Relaxed crystal structures

K2NHS2O6 (C2/c), relaxed in r2SCAN:
{"group": "C2/c", "cell": {"a": 12.408, "b": 7.608, "c": 7.069, "beta": 89.83}, "sites": [["K", "8f", 0.1568, 0.1355, 0.3615], ["N", "4e", 0, 0.5797, 0.25], ["H", "4e", 0, 0.4467, 0.25], ["S", "8f", 0.0996, 0.3245, 0.8674], ["O", "8f", 0.0536, 0.2351, 0.032], ["O", "8f", 0.1481, 0.1983, 0.7369], ["O", "8f", 0.1694, 0.4714, 0.9136]]}

CsHSeO4 (P21/c), relaxed in r2SCAN:
{"group": "P2_1/c", "cell": {"a": 8.008, "b": 8.534, "c": 7.765, "beta": 111.24}, "sites": [["Cs", "4e", 0.2082, 0.1285, 0.2075], ["H", "4e", 0.3915, 0.7065, 0.9656], ["Se", "4e", 0.2548, 0.627, 0.2237], ["O", "4e", 0.1097, 0.734, 0.6396], ["O", "4e", 0.1779, 0.0177, 0.8078], ["O", "4e", 0.3516, 0.5671, 0.0817], ["O", "4e", 0.4358, 0.7097, 0.4003]]}

SrTeO3 (P21/m), relaxed in r2SCAN:
{"group": "P2_1/m", "cell": {"a": 4.36, "b": 5.755, "c": 6.852, "beta": 105.65}, "sites": [["Sr", "2e", 0.1663, 0.25, 0.3247], ["Te", "2e", 0.4237, 0.25, 0.8544], ["O", "2e", 0.8691, 0.25, 0.8896], ["O", "4f", 0.3191, 0.0072, 0.6664]]}
